Relaxed structures from a DFT study of an O vacancy near the interface of SiO2 on Si3N4

They can include metastable forms and reference structures, such as a clean host or a free molecule. Learned potentials proposed many of the starting structures, and made any amorphous part.

A periodic cell (H11N81O74Si97, charge -1, net moment 1 μB), relaxed in HSE06:
263
Lattice="11.3 0 0 0 11.3 0 0.0291 0.0511 25.4063" pbc="T T T"
O 6.299 10.147 0.136
Si 6.861 8.624 0.234
N 1.79 6.479 0.349
Si 3.212 9.736 0.301
O 10.49 10.59 0.335
O 8.982 5.921 0.376
N 10.716 7.874 0.436
Si 9.63 2.255 0.696
O 4.982 5.936 0.811
N 4.191 8.377 0.808
O 11.083 2.945 0.939
N 1.675 9.273 0.878
Si 1.155 2.025 1.061
Si 6.112 4.812 1.102
N 3.778 11.15 1.085
N 8.303 3.103 1.302
Si 3.474 3.839 1.332
Si 5.509 10.915 1.28
Si 10.004 6.625 1.41
N 6.269 1.043 1.621
O 2.552 2.55 1.689
N 5.082 3.522 1.738
N 9.263 0.878 1.84
N 6.625 7.967 1.824
Si 10.618 11.134 1.89
N 11.198 5.516 2.004
Si 1.519 6.142 1.969
Si 7.776 1.605 2.083
N 0.677 0.887 2.217
N 2.706 4.97 2.338
N 7.106 5.289 2.442
Si 5.032 8.421 2.368
Si 1.305 9.2 2.573
Si 5.518 2.161 2.723
Si 8.034 3.901 2.81
N 5.205 10.06 2.796
N 9.15 7.119 2.898
H 10.274 9.059 2.945
N 10.984 9.778 2.858
Si 3.756 11.024 2.879
Si 7.396 6.933 2.952
N 1.472 7.55 3.077
N 7.073 2.552 3.417
Si 10.978 4.624 3.457
H 3.627 6.889 3.468
N 2.385 10.189 3.508
N 4.307 1.268 3.624
N 0.872 3.429 3.742
N 9.49 3.854 3.743
N 4.407 7.491 3.683
Si 0.709 1.697 3.828
Si 2.376 4.242 3.848
H 9.733 1.88 4.114
N 10.47 1.282 4.45
Si 9.657 6.724 4.531
N 11.162 6.001 4.64
N 6.828 7.39 4.575
N 2.417 5.67 4.726
Si 1.346 6.922 4.723
N 1.963 1.143 4.895
N 3.428 3.526 4.989
Si 3.527 1.861 5.096
N 8.437 5.563 5.107
Si 1.898 10.718 5.097
H 7.435 2.458 5.208
Si 5.246 7.209 5.154
Si 9.035 4.032 5.463
N 0.334 10.411 5.675
Si 10.295 0.309 5.785
N 9.27 7.784 5.841
Si 7.788 6.858 5.916
N 8.084 2.71 5.961
Si 3.312 4.992 5.955
N 4.874 5.665 6.007
N 1.861 7.701 6.206
N 3.082 10.142 6.226
N 8.934 10.681 6.273
H 10.835 5.031 6.387
H 5.566 10.659 6.412
N 5.069 8.275 6.544
N 4.2 1.523 6.655
N 10.166 4.324 6.667
Si 3.361 8.524 6.79
Si 9.305 9.085 6.895
Si 4.295 11.124 6.958
N 10.744 0.85 7.32
N 2.284 5.175 7.359
Si 5.8 5.272 7.421
N 7.006 6.559 7.386
Si 0.363 10.637 7.384
Si 7.486 2.488 7.552
N 6.079 3.546 7.627
Si 1.837 6.796 7.739
N 7.704 9.163 7.731
Si 7.997 10.899 7.749
Si 6.334 8.141 7.844
N 6.81 0.868 7.896
N 10.767 9.282 7.952
N 1.644 0.206 8.134
Si 4.694 2.542 8.052
N 0.594 3.157 8.258
Si 10.262 3.795 8.253
N 3.176 7.694 8.313
Si 0.547 1.493 8.417
N 8.94 2.713 8.515
Si 1.968 4.064 8.614
N 4.227 10.84 8.682
N 3.273 3.075 8.823
N 4.912 5.545 8.834
N 0.594 6.952 8.936
Si 5.678 0.366 9.216
N 8.889 11.175 9.185
Si 0.25 8.605 9.308
Si 4.312 7.022 9.429
N 5.629 8.154 9.447
Si 2.605 10.971 9.429
Si 9.431 1.462 9.599
N 10.236 4.862 9.592
H 5.266 4.979 9.595
N 5.111 1.859 9.661
N 1.702 9.549 9.859
N 11.113 1.269 9.976
N 1.73 4.831 10.144
H 9.407 4.809 10.164
Si 0.267 5.74 10.203
N 6.487 10.652 10.277
Si 3.587 2.306 10.367
N 2.435 1.006 10.646
Si 8.072 11.181 10.683
Si 5.887 9.143 10.833
N 10.922 8.677 10.899
N 8.485 1.568 11.007
N 3.877 6.506 11.011
H 8.819 7.038 11.064
Si 2.959 5.026 11.326
Si 0.683 0.878 11.39
Si 1.193 9.215 11.467
N 3.753 3.507 11.608
N 11.192 6.247 11.834
Si 9.995 7.534 11.791
O 7.078 8.731 11.889
N 4.488 9.172 11.889
N 8.75 10.727 12.21
Si 3.778 7.64 12.302
N 0.982 10.685 12.262
N 2.054 8.008 12.386
Si 9.166 1.137 12.506
N 10.851 1.62 12.615
O 2.264 5.408 12.753
O 5.692 4.781 12.856
Si 1.182 6.599 12.928
Si 7.477 9.912 12.983
N 6.127 11.026 12.998
Si 4.669 3.508 13.121
O 5.64 2.248 13.296
N 9.629 8.152 13.348
Si 4.632 10.241 13.295
O 3.278 11.11 13.503
H 10.224 8.942 13.574
O 8.149 1.545 13.715
N 4.656 7.054 13.733
Si 1.711 10.752 13.806
Si 6.583 1.12 13.892
Si 6.023 5.976 13.889
O 7.458 6.779 13.878
Si 0.2 1.939 14.178
O 1.332 3.061 14.234
O 3.786 3.534 14.454
O 0.838 6.871 14.494
Si 8.412 7.943 14.544
O 0.899 0.542 14.627
N 7.583 9.452 14.637
O 1.499 9.411 14.652
N 4.86 9.543 14.871
O 10.322 2.255 15.223
Si 4.499 7.924 15.222
O 6.196 5.19 15.303
O 6.363 0.55 15.411
Si 1.511 8.013 15.449
Si 2.455 3.299 15.487
Si 6.286 10.208 15.601
O 3.034 7.642 15.805
O 9.039 7.769 16.009
O 2.539 1.718 16.197
O 5.574 7.406 16.332
Si 6.258 5.975 16.712
Si 10.266 2.028 16.824
O 10.309 5.737 16.882
O 0.796 8.225 16.87
O 0.121 0.987 17.243
O 8.781 1.484 17.151
O 6.16 9.989 17.212
Si 1.726 0.87 17.329
Si 9.196 6.783 17.29
Si 0.159 4.661 17.421
O 7.693 6.165 17.417
O 1.959 10.535 17.493
O 10.454 3.357 17.675
O 5.394 5.083 17.701
Si 1.196 9.23 18.093
O 4.694 2.753 18.382
Si 7.988 1.787 18.513
O 7.271 3.245 18.536
Si 5.842 10.777 18.6
O 6.844 0.703 18.699
O 2.255 1.541 18.717
Si 5.792 3.891 18.7
O 9.575 7.535 18.694
O 11.075 9.683 18.733
O 4.383 0.143 18.771
O 0.339 5.174 18.994
Si 3.809 1.622 19.117
O 2.056 8.37 19.198
Si 9.954 8.853 19.551
O 9.013 1.515 19.731
O 8.565 9.629 19.805
O 6.038 9.832 19.913
O 5.737 4.628 20.138
O 3.831 6.579 20.208
Si 0.659 4.994 20.532
Si 2.482 7.459 20.484
O 3.872 2.106 20.659
O 1.77 3.819 20.716
Si 7.353 9.851 20.86
Si 4.827 5.601 21.05
O 1.321 6.43 20.987
O 10.589 8.755 21.06
Si 8.932 0.994 21.251
O 10.621 4.573 21.409
Si 3.076 3.248 21.47
O 7.632 11.327 21.523
O 10.206 0.07 21.627
O 2.862 8.467 21.716
O 3.962 4.535 21.917
O 5.781 6.502 21.979
O 7.244 8.698 22.003
O 8.933 2.397 22.071
Si 10.817 9.967 22.134
O 1.095 10.272 22.378
Si 10.009 3.536 22.511
O 2.626 2.472 22.795
Si 6.794 7.385 22.862
Si 2.17 9.214 22.955
O 11.247 2.663 23.058
O 8.071 6.468 23.285
O 10.121 9.466 23.505
Si 1.389 2.934 23.684
O 9.289 4.292 23.759
O 1.434 4.61 23.777
O 1.268 8.154 23.797
O 3.668 6.54 24.016
O 3.203 9.834 24.059
N 6.103 7.779 24.389
Si 8.307 5.361 24.456
Si 2.53 5.501 24.586
H 9.524 1.804 24.741
O 1.521 1.883 24.916
O 6.897 4.771 25.044
Si 4.697 7.166 25.136
Si 9.952 9.273 25.089
O 3.355 4.242 25.192
Si 1.071 7.997 25.384
O 8.435 8.887 25.361

A periodic cell (H11N81O74Si97, charge -2), relaxed in HSE06:
263
Lattice="11.3 0 0 0 11.3 0 0.0291 0.0511 25.4063" pbc="T T T"
O 6.288 10.148 0.146
Si 6.853 8.626 0.247
Si 3.196 9.735 0.305
O 10.482 10.591 0.339
O 8.898 5.982 0.417
N 1.773 6.471 0.352
N 10.702 7.87 0.439
Si 9.605 2.243 0.69
N 4.178 8.385 0.821
O 11.076 2.906 0.903
O 4.943 5.961 0.868
N 1.66 9.267 0.88
Si 1.153 1.997 1.057
N 3.763 11.149 1.09
Si 6.063 4.828 1.155
N 8.295 3.101 1.32
Si 3.448 3.828 1.349
Si 5.494 10.917 1.286
Si 9.978 6.636 1.421
N 6.251 1.049 1.625
O 2.532 2.54 1.713
N 5.052 3.528 1.781
N 6.617 7.971 1.838
N 9.242 0.869 1.852
Si 10.599 11.128 1.897
N 11.165 5.506 1.997
Si 1.489 6.135 1.967
Si 7.76 1.604 2.094
N 0.663 0.874 2.221
N 2.67 4.961 2.341
Si 5.021 8.422 2.377
N 7.082 5.288 2.478
Si 1.288 9.191 2.573
Si 5.501 2.156 2.739
Si 8.016 3.897 2.825
N 5.194 10.062 2.802
N 9.139 7.124 2.916
N 10.967 9.769 2.859
Si 3.741 11.018 2.881
Si 7.386 6.936 2.968
H 10.257 9.053 2.959
N 1.452 7.541 3.078
N 7.056 2.546 3.429
Si 10.961 4.615 3.456
H 3.621 6.884 3.471
N 2.371 10.178 3.503
N 4.291 1.258 3.627
N 0.852 3.419 3.746
N 9.477 3.845 3.75
N 4.399 7.487 3.69
Si 0.696 1.686 3.828
Si 2.355 4.234 3.853
H 9.72 1.866 4.12
N 10.458 1.265 4.448
Si 9.65 6.711 4.54
N 11.155 5.987 4.638
N 6.822 7.389 4.587
N 2.412 5.664 4.725
Si 1.337 6.913 4.726
N 1.949 1.13 4.894
N 3.41 3.514 4.988
Si 3.512 1.849 5.094
N 8.428 5.552 5.113
Si 1.889 10.704 5.095
H 7.438 2.446 5.212
Si 5.239 7.199 5.16
Si 9.031 4.024 5.472
N 0.328 10.388 5.667
Si 10.291 0.288 5.781
Si 7.783 6.848 5.924
N 9.269 7.764 5.85
N 8.092 2.693 5.962
Si 3.306 4.982 5.954
N 4.871 5.649 6.001
N 1.85 7.689 6.207
N 3.082 10.122 6.209
N 8.931 10.658 6.262
H 10.825 5.029 6.404
H 5.568 10.643 6.377
N 5.061 8.263 6.546
N 4.204 1.503 6.635
N 10.157 4.321 6.679
Si 3.353 8.508 6.792
Si 9.303 9.069 6.898
Si 4.3 11.102 6.936
N 10.745 0.83 7.31
N 2.276 5.16 7.351
Si 5.797 5.253 7.418
N 6.998 6.544 7.388
Si 0.359 10.615 7.379
Si 7.491 2.468 7.552
N 6.083 3.528 7.612
Si 1.83 6.778 7.74
N 7.698 9.146 7.72
Si 7.994 10.882 7.737
Si 6.327 8.126 7.845
N 6.81 0.849 7.874
N 10.763 9.26 7.947
Si 4.697 2.52 8.03
N 1.649 0.184 8.111
N 0.596 3.137 8.246
Si 10.264 3.774 8.26
N 3.173 7.67 8.309
Si 0.552 1.472 8.407
N 8.943 2.689 8.516
Si 1.97 4.045 8.607
N 4.23 10.812 8.655
N 3.275 3.053 8.789
N 4.904 5.523 8.826
N 0.586 6.927 8.93
Si 5.679 0.339 9.194
N 8.889 11.152 9.165
Si 0.248 8.582 9.306
Si 4.311 7.001 9.428
N 5.623 8.134 9.438
Si 2.607 10.949 9.41
Si 9.441 1.431 9.598
N 5.116 1.834 9.628
N 10.241 4.836 9.6
H 5.238 4.945 9.587
N 1.701 9.527 9.836
N 11.125 1.236 9.959
N 1.743 4.812 10.137
H 9.434 4.749 10.199
Si 0.275 5.716 10.209
N 6.488 10.623 10.25
Si 3.599 2.291 10.34
N 2.449 0.991 10.612
Si 8.072 11.15 10.666
Si 5.877 9.124 10.828
N 10.928 8.65 10.895
N 8.493 1.529 11.003
N 3.89 6.489 11.007
H 8.828 7.016 11.071
Si 2.98 5.005 11.322
Si 0.703 0.856 11.383
N 3.826 3.512 11.542
Si 1.205 9.188 11.455
N 11.198 6.219 11.835
Si 10.003 7.511 11.799
O 7.066 8.694 11.872
N 4.476 9.164 11.871
N 1.019 10.659 12.237
N 8.755 10.67 12.173
Si 3.78 7.626 12.298
N 2.055 7.966 12.352
Si 9.199 1.073 12.491
N 10.859 1.569 12.577
O 2.277 5.372 12.744
O 5.755 4.81 12.826
Si 1.195 6.565 12.929
Si 4.799 3.474 13.023
Si 7.476 9.877 12.963
N 6.134 10.999 12.963
O 5.849 2.259 13.07
Si 4.623 10.245 13.276
N 9.633 8.133 13.351
O 3.276 11.12 13.476
H 10.242 8.91 13.585
O 8.225 1.449 13.737
N 4.644 7.054 13.732
Si 6.631 1.101 13.831
Si 1.717 10.726 13.807
O 1.576 2.787 13.947
Si 6.019 5.982 13.902
O 7.455 6.781 13.891
Si 0.28 1.888 14.116
O 3.982 3.362 14.364
O 0.845 6.849 14.485
O 0.78 0.416 14.62
Si 8.415 7.939 14.555
O 1.577 9.349 14.603
N 7.581 9.449 14.62
N 4.85 9.55 14.846
O 10.494 2.403 15.175
Si 4.477 7.937 15.22
O 6.162 5.218 15.329
O 6.352 0.567 15.352
Si 2.575 3.219 15.353
Si 1.512 7.98 15.462
Si 6.278 10.222 15.565
O 3.033 7.63 15.837
O 9.04 7.776 16.013
O 2.64 1.53 16.064
O 5.57 7.456 16.322
Si 6.23 6.027 16.73
Si 10.57 2.272 16.801
O 0.739 8.292 16.831
O 10.213 5.687 16.969
Si 1.782 0.839 17.241
O 0.167 0.973 17.177
O 9.029 2.01 17.241
O 6.168 10.02 17.175
Si 9.17 6.8 17.315
O 7.645 6.244 17.449
O 11.288 3.489 17.474
O 2.004 10.511 17.5
Si 0.379 5.118 17.685
O 5.38 5.172 17.758
Si 1.178 9.25 18.074
O 4.723 2.825 18.341
O 7.043 0.742 18.466
Si 8.092 1.95 18.525
Si 5.949 10.884 18.537
O 2.292 1.553 18.623
O 7.266 3.339 18.658
Si 5.779 3.968 18.736
O 9.534 7.619 18.691
O 11.076 9.735 18.735
O 4.51 0.265 18.764
Si 3.819 1.701 19.05
O 2.005 8.379 19.194
O 11.023 5.159 19.297
Si 9.966 8.902 19.554
O 9.01 1.593 19.809
O 8.603 9.699 19.867
O 6.101 9.945 19.869
O 5.669 4.654 20.196
O 3.786 6.619 20.215
Si 2.419 7.47 20.471
O 3.796 2.22 20.589
O 1.61 3.87 20.727
Si 0.472 5.051 20.666
Si 7.358 9.89 20.876
O 1.265 6.457 21.008
Si 4.745 5.632 21.074
O 10.616 8.794 21.064
Si 8.913 1.032 21.308
Si 2.95 3.304 21.418
O 7.615 0.057 21.574
O 10.19 0.107 21.68
O 10.581 4.668 21.747
O 2.815 8.489 21.705
O 3.828 4.586 21.918
O 5.708 6.519 22.019
O 7.203 8.702 21.996
Si 10.809 9.996 22.149
O 8.889 2.408 22.174
O 1.078 10.31 22.431
O 2.542 2.464 22.728
Si 9.952 3.526 22.685
Si 6.76 7.385 22.863
Si 2.15 9.223 22.957
O 11.182 2.619 23.202
O 8.018 6.43 23.295
O 10.101 9.464 23.509
Si 1.368 2.905 23.702
O 1.425 4.578 23.822
O 1.254 8.155 23.8
O 9.209 4.229 23.949
O 3.66 6.534 24.039
O 3.196 9.825 24.066
N 6.093 7.777 24.41
Si 8.235 5.369 24.515
Si 2.526 5.484 24.598
H 9.455 1.751 24.759
O 1.584 1.857 24.929
O 6.825 4.783 25.095
Si 9.942 9.274 25.091
O 3.371 4.238 25.209
Si 4.682 7.169 25.157
Si 1.057 7.99 25.382
O 8.425 8.902 25.377
